Relaxed crystal structures

CaRuSb2Te6 (C2/m), relaxed in r2SCAN:
{"group": "C2/m", "cell": {"a": 7.278, "b": 4.266, "c": 20.597, "beta": 92.54}, "sites": [["Ca", "2a", 0, 0, 0], ["Ru", "2d", 0, 0.5, 0.5], ["Sb", "4i", 0.0276, 0, 0.1967], ["Te", "4i", 0.1542, 0, 0.4433], ["Te", "4i", 0.3229, 0, 0.9044], ["Te", "4i", 0.3713, 0, 0.2797]]}

CaRuSb2Te6 (Pm), relaxed in r2SCAN:
{"group": "Pm", "cell": {"a": 8.37, "b": 4.186, "c": 19.217, "beta": 90.39}, "sites": [["Ru", "1a", 0, 0, 0], ["Ru", "1b", 0.5041, 0.5, -0.0175], ["Te", "1b", 0.1963, 0.5, 0.0387], ["Te", "1b", 0.8176, 0.5, 0.956], ["Te", "1a", 0.8446, 0, 0.1208], ["Te", "1a", 0.1245, 0, 0.8787], ["Te", "1a", 0.5275, 0, 0.0673], ["Te", "1a", 0.464, 0, 0.8972], ["Ca", "1b", 0.7316, 0.5, 0.2282], ["Ca", "1a", 0.2206, 0, 0.1676], ["Te", "1a", 0.4965, 0, 0.2867], ["Te", "1b", 1.0836, 0.5, 0.2766], ["Sb", "1a", 0.854, 0, 0.3967], ["Sb", "1b", 0.3221, 0.5, 0.3841], ["Te", "1a", 0.157, 0, 0.4699], ["Te", "1b", 0.7085, 0.5, 0.4765], ["Sb", "1b", 0.9233, 0.5, 0.8031], ["Sb", "1a", 0.407, 0, 0.7172], ["Te", "1a", 0.746, 0, 0.7178], ["Te", "1b", 0.3476, 0.5, 0.6196]]}

CaRuSb2Te6 (P2/m), relaxed in r2SCAN:
{"group": "P2/m", "cell": {"a": 8.097, "b": 4.199, "c": 73.06, "beta": 89.5}, "sites": [["Ru", "2m", 0.1967, 0, 0.0277], ["Ru", "2n", 0.6976, 0.5, 0.0281], ["Ru", "2m", 0.587, 0, 0.0838], ["Ru", "2n", 0.0945, 0.5, 0.0833], ["Te", "2m", 0.6704, 0, 0.0053], ["Te", "2n", 0.0085, 0.5, 0.0198], ["Te", "2n", 0.3858, 0.5, 0.0359], ["Te", "2m", 0.7236, 0, 0.0512], ["Te", "2m", 0.0641, 0, 0.0607], ["Te", "2n", 0.4057, 0.5, 0.0751], ["Te", "2n", 0.7797, 0.5, 0.0961], ["Te", "2m", 0.1068, 0, 0.1058], ["Te", "2m", 0.4478, 0, 0.1161], ["Ca", "2m", 0.7949, 0, 0.1342], ["Ca", "2n", 0.2996, 0.5, 0.1414], ["Te", "2m", 0.1113, 0, 0.1643], ["Te", "2n", 0.6355, 0.5, 0.1626], ["Ca", "2m", 0.455, 0, 0.1886], ["Ca", "2n", 0.9392, 0.5, 0.19], ["Te", "2m", 0.7647, 0, 0.2153], ["Te", "2n", 0.2797, 0.5, 0.2142], ["Sb", "2m", 0.0699, 0, 0.2435], ["Sb", "2n", 0.5549, 0.5, 0.2415], ["Te", "2m", 0.3985, 0, 0.2643], ["Te", "2n", 0.913, 0.5, 0.2652], ["Te", "2m", 0.7318, 0, 0.3083], ["Te", "2n", 0.2581, 0.5, 0.3091], ["Sb", "2m", 0.0918, 0, 0.3339], ["Sb", "2n", 0.5631, 0.5, 0.3287], ["Te", "2m", 0.3708, 0, 0.3588], ["Te", "2n", 0.9128, 0.5, 0.3585], ["Sb", "2m", 0.7181, 0, 0.3888], ["Sb", "2n", 0.1906, 0.5, 0.3838], ["Te", "2m", 0.0252, 0, 0.4084], ["Te", "2n", 0.5495, 0.5, 0.4091], ["Te", "2m", 0.3568, 0, 0.451], ["Te", "2n", 0.8595, 0.5, 0.4514], ["Sb", "2m", 0.6877, 0, 0.4737], ["Sb", "2n", 0.1863, 0.5, 0.4734], ["Te", "1c", 0, 0, 0.5], ["Te", "1h", 0.5, 0.5, 0.5]]}

CaRuSb2Te6 (Pmn21), relaxed in r2SCAN:
{"group": "Pmn2_1", "cell": {"a": 4.183, "b": 93.438, "c": 6.382}, "sites": [["Ru", "2a", 0, 0.0141, -0.0002], ["Ru", "2a", 0, 0.9577, -0.0008], ["Ru", "2a", 0, 0.0704, 0], ["Ru", "2a", 0, 0.9011, -0.0059], ["Te", "2a", 0, 0.0015, 0.6322], ["Te", "2a", 0, 0.0267, 0.3672], ["Te", "2a", 0, 0.9703, 0.3671], ["Te", "2a", 0, 0.9451, 0.6323], ["Te", "2a", 0, 0.0579, 0.6319], ["Te", "2a", 0, 0.0832, 0.3669], ["Te", "2a", 0, 0.9139, 0.3658], ["Te", "2a", 0, 0.8894, 0.6229], ["Te", "2a", 0, 0.1158, 0.617], ["Ca", "2a", 0, 0.8621, 0.3075], ["Te", "2a", 0, 0.8546, 0.8102], ["Sb", "2a", 0, 0.167, 0.291], ["Te", "2a", 0, 0.1662, 0.8173], ["Sb", "2a", 0, 0.8076, 0.2787], ["Te", "2a", 0, 0.8069, 0.7576], ["Sb", "2a", 0, 0.2178, 0.2741], ["Te", "2a", 0, 0.2155, 0.7731], ["Sb", "2a", 0, 0.7533, 0.2314], ["Te", "2a", 0, 0.759, 0.7818], ["Te", "2a", 0, 0.2671, 0.7286], ["Te", "2a", 0, 0.7128, 0.7246], ["Sb", "2a", 0, 0.3077, 0.2357], ["Te", "2a", 0, 0.3139, 0.7877], ["Sb", "2a", 0, 0.6632, 0.3106], ["Te", "2a", 0, 0.6616, 0.7532], ["Ca", "2a", 0, 0.3636, 0.2572], ["Te", "2a", 0, 0.363, 0.7592], ["Ca", "2a", 0, 0.6116, 0.2641], ["Te", "2a", 0, 0.6116, 0.7641], ["Ca", "2a", 0, 0.4133, 0.2709], ["Te", "2a", 0, 0.4139, 0.7689], ["Sb", "2a", 0, 0.5599, 0.2162], ["Te", "2a", 0, 0.5615, 0.7746], ["Sb", "2a", 0, 0.4693, 0.2937], ["Te", "2a", 0, 0.463, 0.7412], ["Te", "2a", 0, 0.5102, 0.8039]]}

CaRuSb2Te6 (Pm), relaxed in r2SCAN:
{"group": "Pm", "cell": {"a": 6.415, "b": 4.196, "c": 93.719, "beta": 91.18}, "sites": [["Ru", "1a", 0.006, 0, 0.0141], ["Ru", "1b", 0.5143, 0.5, 0.0421], ["Ru", "1a", 0.0242, 0, 0.0702], ["Ru", "1b", 0.5303, 0.5, 0.0979], ["Ru", "1b", 0.4976, 0.5, 0.9861], ["Ru", "1a", 0.989, 0, 0.9581], ["Ru", "1b", 0.482, 0.5, 0.9299], ["Ru", "1a", 0.9714, 0, 0.9023], ["Te", "1a", 0.635, 0, 0.0015], ["Te", "1b", 0.1341, 0.5, 0.9986], ["Te", "1a", 0.3769, 0, 0.0266], ["Te", "1b", 0.8609, 0.5, 0.9735], ["Te", "1b", 0.8776, 0.5, 0.0296], ["Te", "1a", 0.3598, 0, 0.9706], ["Te", "1b", 0.1507, 0.5, 0.0547], ["Te", "1a", 0.6178, 0, 0.9455], ["Te", "1a", 0.6523, 0, 0.0577], ["Te", "1b", 0.1177, 0.5, 0.9425], ["Te", "1a", 0.3941, 0, 0.0825], ["Te", "1b", 0.8445, 0.5, 0.9177], ["Te", "1b", 0.9007, 0.5, 0.086], ["Te", "1a", 0.349, 0, 0.9141], ["Te", "1b", 0.1712, 0.5, 0.1111], ["Te", "1a", 0.6045, 0, 0.8891], ["Te", "1a", 0.6743, 0, 0.1125], ["Te", "1b", 0.1067, 0.5, 0.8877], ["Ca", "1a", 0.0305, 0, 0.136], ["Ca", "1b", 0.4485, 0.5, 0.8642], ["Te", "1a", 0.5087, 0, 0.14], ["Te", "1b", -0.0757, 0.5, 0.8601], ["Ca", "1b", 0.555, 0.5, 0.1637], ["Ca", "1a", -0.0436, 0, 0.8364], ["Te", "1b", 0.0485, 0.5, 0.1617], ["Te", "1a", 0.4512, 0, 0.8385], ["Ca", "1a", 0.0554, 0, 0.187], ["Ca", "1b", 0.4428, 0.5, 0.8131], ["Te", "1a", 0.5556, 0, 0.1878], ["Te", "1b", -0.0575, 0.5, 0.8123], ["Ca", "1b", 0.5711, 0.5, 0.2126], ["Ca", "1a", -0.057, 0, 0.7875], ["Te", "1b", 0.0687, 0.5, 0.2124], ["Te", "1a", 0.4407, 0, 0.7878], ["Sb", "1a", 0.024, 0, 0.2388], ["Sb", "1b", 0.3802, 0.5, 0.7614], ["Te", "1a", 0.5843, 0, 0.2374], ["Te", "1b", -0.0587, 0.5, 0.7627], ["Sb", "1b", 0.6198, 0.5, 0.2685], ["Sb", "1a", -0.0417, 0, 0.7315], ["Te", "1b", 0.0597, 0.5, 0.2615], ["Te", "1a", 0.4022, 0, 0.7387], ["Te", "1a", 0.6466, 0, 0.2888], ["Te", "1b", -0.0253, 0.5, 0.7112], ["Te", "1b", 0.1313, 0.5, 0.3085], ["Te", "1a", 0.4455, 0, 0.6918], ["Sb", "1a", 0.1425, 0, 0.329], ["Sb", "1b", 0.4449, 0.5, 0.6713], ["Te", "1a", 0.5872, 0, 0.3345], ["Te", "1b", -0.1168, 0.5, 0.6654], ["Sb", "1b", 0.5816, 0.5, 0.3578], ["Sb", "1a", -0.1305, 0, 0.6419], ["Te", "1b", 0.1377, 0.5, 0.3598], ["Te", "1a", 0.4192, 0, 0.6405], ["Sb", "1a", 0.1647, 0, 0.3851], ["Sb", "1b", 0.4249, 0.5, 0.6156], ["Te", "1a", 0.6085, 0, 0.383], ["Te", "1b", -0.1327, 0.5, 0.617], ["Sb", "1b", 0.6052, 0.5, 0.4142], ["Sb", "1a", -0.1818, 0, 0.5834], ["Te", "1b", 0.1598, 0.5, 0.4084], ["Te", "1a", 0.3984, 0, 0.5919], ["Te", "1a", 0.6108, 0, 0.4345], ["Te", "1b", 0.1207, 0.5, 0.454], ["Sb", "1a", 0.1247, 0, 0.4744], ["Te", "1a", 0.6859, 0, 0.4804], ["Sb", "1b", -0.301, 0.5, 0.5039], ["Te", "1b", 0.1483, 0.5, 0.5055], ["Sb", "1a", 0.1392, 0, 0.5303], ["Te", "1a", 0.6978, 0, 0.5289], ["Sb", "1b", -0.2559, 0.5, 0.5624], ["Te", "1b", 0.1644, 0.5, 0.5541]]}

CaRuSb2Te6 (P-1), relaxed in r2SCAN:
{"group": "P-1", "cell": {"a": 6.218, "b": 4.242, "c": 13.862, "alpha": 95.64, "beta": 86.25, "gamma": 66.25}, "sites": [["Ru", "1a", 0, 0, 0], ["Ca", "1b", 0, 0, 0.5], ["Sb", "2i", 0.3015, 0.897, 0.1249], ["Te", "2i", 0.8008, 0.6461, 0.1005], ["Te", "2i", 0.323, 0.436, 0.2623], ["Te", "2i", 0.6383, 0.7556, 0.421]]}

RuSb2Te4 (C2/m), no spin, relaxed in r2SCAN:
{"group": "C2/m", "cell": {"a": 11.821, "b": 4.086, "c": 9.461, "beta": 87.74}, "sites": [["Ru", "2a", 0, 0, 0], ["Sb", "4i", 0.1658, 0, 0.1717], ["Te", "4i", 0.409, 0, 0.1505], ["Te", "4i", 0.6623, 0, 0.3783]]}

CaRuSb2Te6 (Pm), relaxed in r2SCAN:
{"group": "Pm", "cell": {"a": 10.898, "b": 4.202, "c": 54.187, "beta": 91.01}, "sites": [["Ru", "1a", 0, 0, 0], ["Ru", "1a", 0.5009, 0, 0.0043], ["Ru", "1b", 0.2502, 0.5, 0.9441], ["Ru", "1b", 0.7456, 0.5, 0.9434], ["Ru", "1a", 0.9942, 0, 0.8853], ["Ru", "1a", 0.4921, 0, 0.8842], ["Ru", "1b", 0.2315, 0.5, 0.8257], ["Ru", "1b", 0.7391, 0.5, 0.8273], ["Te", "1b", 0.3645, 0.5, 0.0173], ["Te", "1b", 0.8705, 0.5, 0.0159], ["Te", "1b", 0.1351, 0.5, 0.9865], ["Te", "1b", 0.6419, 0.5, 0.988], ["Te", "1a", 0.3888, 0, 0.9596], ["Te", "1a", 0.8857, 0, 0.958], ["Te", "1a", 0.1109, 0, 0.9282], ["Te", "1a", 0.6067, 0, 0.928], ["Te", "1b", 0.3558, 0.5, 0.8999], ["Te", "1b", 0.8562, 0.5, 0.9006], ["Te", "1b", 0.1291, 0.5, 0.8694], ["Te", "1b", 0.629, 0.5, 0.8696], ["Te", "1a", 0.3742, 0, 0.8398], ["Te", "1a", 0.878, 0, 0.8425], ["Te", "1a", 0.0897, 0, 0.8117], ["Te", "1a", 0.6087, 0, 0.8117], ["Te", "1a", 0.0646, 0, 0.0484], ["Sb", "1a", 0.5847, 0, 0.0506], ["Te", "1b", 0.7163, 0.5, 0.0742], ["Sb", "1b", 0.238, 0.5, 0.0652], ["Te", "1a", 0.4177, 0, 0.0892], ["Te", "1b", 0.0568, 0.5, 0.1135], ["Te", "1a", 0.7331, 0, 0.1375], ["Sb", "1a", 0.2065, 0, 0.1376], ["Te", "1b", 0.4155, 0.5, 0.1617], ["Sb", "1b", 0.8918, 0.5, 0.1602], ["Te", "1a", 0.0818, 0, 0.1833], ["Sb", "1a", 0.6016, 0, 0.1853], ["Te", "1b", 0.7607, 0.5, 0.208], ["Sb", "1b", 0.2872, 0.5, 0.2074], ["Te", "1a", 0.4333, 0, 0.2323], ["Te", "1b", 0.0896, 0.5, 0.2557], ["Te", "1a", 0.764, 0, 0.2765], ["Sb", "1a", 0.2497, 0, 0.2801], ["Te", "1b", 0.4346, 0.5, 0.3014], ["Sb", "1b", 0.9171, 0.5, 0.2971], ["Te", "1a", 0.1081, 0, 0.3259], ["Ca", "1a", 0.6087, 0, 0.3264], ["Te", "1b", 0.7832, 0.5, 0.351], ["Ca", "1b", 0.2856, 0.5, 0.3508], ["Te", "1a", 0.4552, 0, 0.3761], ["Ca", "1a", 0.9509, 0, 0.3766], ["Te", "1b", 0.1264, 0.5, 0.4001], ["Ca", "1b", 0.6256, 0.5, 0.4009], ["Te", "1a", 0.7983, 0, 0.4258], ["Ca", "1a", 0.299, 0, 0.4251], ["Te", "1b", 0.4695, 0.5, 0.4498], ["Ca", "1b", 0.9736, 0.5, 0.4495], ["Te", "1a", 0.1417, 0, 0.4749], ["Ca", "1a", 0.6392, 0, 0.4752], ["Te", "1b", 0.8165, 0.5, 0.5], ["Ca", "1b", 0.3158, 0.5, 0.4996], ["Te", "1a", 0.49, 0, 0.5245], ["Sb", "1a", 0.007, 0, 0.5288], ["Te", "1b", 0.1602, 0.5, 0.5494], ["Sb", "1b", 0.6744, 0.5, 0.546], ["Te", "1a", 0.8349, 0, 0.5703], ["Te", "1b", 0.4914, 0.5, 0.5933], ["Te", "1a", 0.164, 0, 0.617], ["Sb", "1a", 0.6364, 0, 0.6183], ["Te", "1b", 0.837, 0.5, 0.6435], ["Sb", "1b", 0.3179, 0.5, 0.6399], ["Te", "1a", 0.5083, 0, 0.6642], ["Sb", "1a", 0.0288, 0, 0.6661], ["Te", "1b", 0.1887, 0.5, 0.688], ["Sb", "1b", 0.7097, 0.5, 0.6886], ["Te", "1a", 0.868, 0, 0.7117], ["Te", "1b", 0.4912, 0.5, 0.7469], ["Te", "1a", 0.1744, 0, 0.75], ["Sb", "1a", 0.6855, 0, 0.7593], ["Te", "1b", 0.8455, 0.5, 0.783], ["Sb", "1b", 0.2844, 0.5, 0.778]]}

CaRuSb2Te6 (P2/m), relaxed in r2SCAN:
{"group": "P2/m", "cell": {"a": 8.158, "b": 4.21, "c": 74.707, "beta": 85.95}, "sites": [["Ru", "2m", 0.1816, 0, 0.0274], ["Ru", "2n", 0.683, 0.5, 0.0272], ["Ru", "2m", 0.5431, 0, 0.0812], ["Ru", "2n", 0.0502, 0.5, 0.0828], ["Te", "2m", 0.6676, 0, 0.005], ["Te", "2n", -0.0021, 0.5, 0.0195], ["Te", "2n", 0.3662, 0.5, 0.035], ["Te", "2m", 0.6985, 0, 0.0496], ["Te", "2m", 0.0312, 0, 0.0601], ["Te", "2n", 0.3629, 0.5, 0.0735], ["Te", "2n", 0.726, 0.5, 0.0914], ["Te", "2m", 0.05, 0, 0.1053], ["Te", "2m", 0.3986, 0, 0.1133], ["Sb", "2n", 0.5876, 0.5, 0.1312], ["Te", "2m", 0.7516, 0, 0.1568], ["Te", "2n", 0.2883, 0.5, 0.1584], ["Sb", "2m", 0.4478, 0, 0.1788], ["Sb", "2n", 0.9175, 0.5, 0.186], ["Te", "2n", 0.608, 0.5, 0.2072], ["Te", "2m", 0.0726, 0, 0.2065], ["Sb", "2m", 0.7516, 0, 0.2333], ["Te", "2n", 0.8927, 0.5, 0.2561], ["Te", "2m", 0.4255, 0, 0.2536], ["Sb", "2n", 0.5681, 0.5, 0.2764], ["Te", "2m", 0.7032, 0, 0.3028], ["Te", "2n", 0.238, 0.5, 0.3023], ["Sb", "2m", 0.3882, 0, 0.3228], ["Sb", "2n", 0.8752, 0.5, 0.332], ["Te", "2n", 0.5606, 0.5, 0.3527], ["Te", "2m", 0.025, 0, 0.3522], ["Sb", "2m", 0.6804, 0, 0.379], ["Te", "2n", 0.8627, 0.5, 0.3998], ["Te", "2m", 0.3773, 0, 0.4001], ["Ca", "2m", 0.0269, 0, 0.425], ["Ca", "2n", 0.5288, 0.5, 0.4252], ["Te", "2m", 0.6884, 0, 0.4503], ["Te", "2n", 0.184, 0.5, 0.4497], ["Ca", "2m", 0.3438, 0, 0.4749], ["Ca", "2n", 0.8425, 0.5, 0.4751], ["Te", "1c", 0, 0, 0.5], ["Te", "1h", 0.5, 0.5, 0.5]]}

CaRuSb2Te6 (P2/m), relaxed in r2SCAN:
{"group": "P2/m", "cell": {"a": 8.09, "b": 4.232, "c": 18.814, "beta": 84.56}, "sites": [["Ru", "1a", 0, 0, 0], ["Ru", "1e", 0.5, 0.5, 0], ["Te", "2n", 0.1751, 0.5, 0.0419], ["Te", "2m", 0.8401, 0, 0.1248], ["Te", "2m", 0.4973, 0, 0.0897], ["Sb", "2n", 0.0179, 0.5, 0.1977], ["Te", "2m", 0.1755, 0, 0.3036], ["Te", "2n", 0.7053, 0.5, 0.3086], ["Sb", "2m", 0.8561, 0, 0.394], ["Ca", "2n", 0.3436, 0.5, 0.403], ["Te", "1f", 0, 0.5, 0.5], ["Te", "1g", 0.5, 0, 0.5]]}

CaRuSb2Te6 (Pmc21), relaxed in r2SCAN:
{"group": "Pmc2_1", "cell": {"a": 4.227, "b": 16.127, "c": 9.005}, "sites": [["Ca", "2a", 0, 0.0149, 0], ["Ru", "2a", 0, 0.4844, 0.4501], ["Sb", "2b", 0.5, 0.1934, 0.3057], ["Sb", "2b", 0.5, 0.2867, 0.8209], ["Te", "2a", 0, 0.1847, 0.53], ["Te", "2a", 0, 0.213, 0.0277], ["Te", "2a", 0, 0.4122, 0.7183], ["Te", "2b", 0.5, 0.0103, 0.253], ["Te", "2b", 0.5, 0.3943, 0.3511], ["Te", "2b", 0.5, 0.4285, 0.0334]]}

CaRuSb2Te6 (Pmc21), relaxed in r2SCAN+rVV10:
{"group": "Pmc2_1", "cell": {"a": 4.205, "b": 15.901, "c": 8.953}, "sites": [["Ca", "2a", 0, 0.0143, 0], ["Ru", "2a", 0, 0.4842, 0.4431], ["Sb", "2b", 0.5, 0.1928, 0.2999], ["Sb", "2b", 0.5, 0.2839, 0.8105], ["Te", "2a", 0, 0.1866, 0.5272], ["Te", "2a", 0, 0.2135, 0.0249], ["Te", "2a", 0, 0.4115, 0.7107], ["Te", "2b", 0.5, 0.0061, 0.2521], ["Te", "2b", 0.5, 0.3932, 0.3443], ["Te", "2b", 0.5, 0.4272, 0.0263]]}
